Relaxed surfaces of ZrTa2C2 (R-3m)

Miller indices refer to the conventional cell with roughly a = 3.2 Å, c = 23.0 Å. A slab's termination, or an adsorbate's site, needn't be the most stable one. Unless it was free, the lattice is the bulk crystal's, which may come from another functional.

A (0001) slab (2 C, 2 Ta and 1 Zr atoms), relaxed in RPBE:
5
Lattice="3.2138 0 0 -1.6069 2.7832 0 0 0 20.2437" pbc="T T F"
Ta 0 0 7.569
C 1.607 0.928 8.619
Zr 0 1.855 10.122
C 0 0 11.624
Ta 1.607 0.928 12.674

A (0001) slab with CO added as an adsorbate (7 C, 1 O, 6 Ta and 3 Zr atoms), relaxed in RPBE with the first 9 atoms held:
17
Lattice="0 5.5665 0 -4.8207 2.7832 0 0 0 20.2437" pbc="T T F"
Ta 0 0 6.319
Ta -1.607 2.783 6.319
Ta -3.214 5.566 6.319
C -1.607 0.928 7.369
C -3.214 3.711 7.369
C 0 3.711 7.369
Zr -3.214 1.855 8.872
Zr 0 1.855 8.872
Zr -1.607 4.639 8.872
C -1.592 2.796 10.33
C -3.195 5.573 10.33
C -0.017 5.557 10.386
Ta -3.084 3.786 11.51
Ta -0.037 3.752 11.479
Ta -1.59 6.442 11.48
C -1.767 4.546 12.832
O -0.707 5.159 13.303

A (0001) slab with CO added as an adsorbate (7 C, 1 O, 6 Ta and 3 Zr atoms), relaxed in RPBE with the first 9 atoms held:
17
Lattice="0 5.5665 0 -4.8207 2.7832 0 0 0 20.2437" pbc="T T F"
Ta 0 0 6.319
Ta -1.607 2.783 6.319
Ta -3.214 5.566 6.319
C -1.607 0.928 7.369
C -3.214 3.711 7.369
C 0 3.711 7.369
Zr -3.214 1.855 8.872
Zr 0 1.855 8.872
Zr -1.607 4.639 8.872
C 0 0.007 10.241
C -1.624 2.777 10.4
C -3.197 5.561 10.4
Ta -3.257 3.662 11.429
Ta -1.564 6.445 11.429
Ta 0 3.794 11.471
C 0 5.236 12.906
O 0 0.883 13.33

A (0001) slab with CO added as an adsorbate (7 C, 1 O, 6 Ta and 3 Zr atoms), relaxed in RPBE with the first 9 atoms held:
17
Lattice="0 5.5665 0 -4.8207 2.7832 0 0 0 20.2437" pbc="T T F"
Ta 0 0 6.319
Ta -1.607 2.783 6.319
Ta -3.214 5.566 6.319
C -1.607 0.928 7.369
C -3.214 3.711 7.369
C 0 3.711 7.369
Zr -3.214 1.855 8.872
Zr 0 1.855 8.872
Zr -1.607 4.639 8.872
C -1.594 2.776 10.362
C -3.214 5.582 10.361
C -0.013 5.559 10.362
Ta -1.607 0.927 11.421
Ta 0 3.711 11.421
Ta -3.214 3.712 11.46
C -3.214 3.725 13.579
O -3.214 3.73 14.745
